Relaxed structures from a DFT study of the gas-phase reaction RuO4 + SiH(OSiH3)3 → RuH(O)3(OSi(OSiH3)3); second reactant: a molecular model of a hydride, surface modeled: silica

They can include metastable forms and fragments. Learned potentials proposed many of the starting structures.

A free molecule (10 H, 7 O, 1 Ru and 4 Si atoms, singlet), relaxed in ωB97X-D3(BJ):
22
pbc="F F F"
Ru -1.609 2.303 -1.308
H -1.991 0.772 -1.392
O -3.292 2.327 -1.236
O -1.161 2.906 0.172
O -1.264 3.104 -2.711
O 0.022 1.275 -1.448
Si 0.384 -0.047 -0.573
O -0.968 -0.963 -0.533
Si -1.516 -2.238 0.359
H -0.715 -2.348 1.606
H -2.939 -1.989 0.69
H -1.386 -3.485 -0.43
O 0.82 0.341 0.94
Si 0.1 0.733 2.367
H 0.642 -0.156 3.423
H -1.368 0.524 2.253
H 0.386 2.147 2.701
O 1.6 -0.842 -1.269
Si 3.209 -1.041 -0.964
H 3.806 -1.715 -2.14
H 3.388 -1.885 0.244
H 3.855 0.277 -0.749
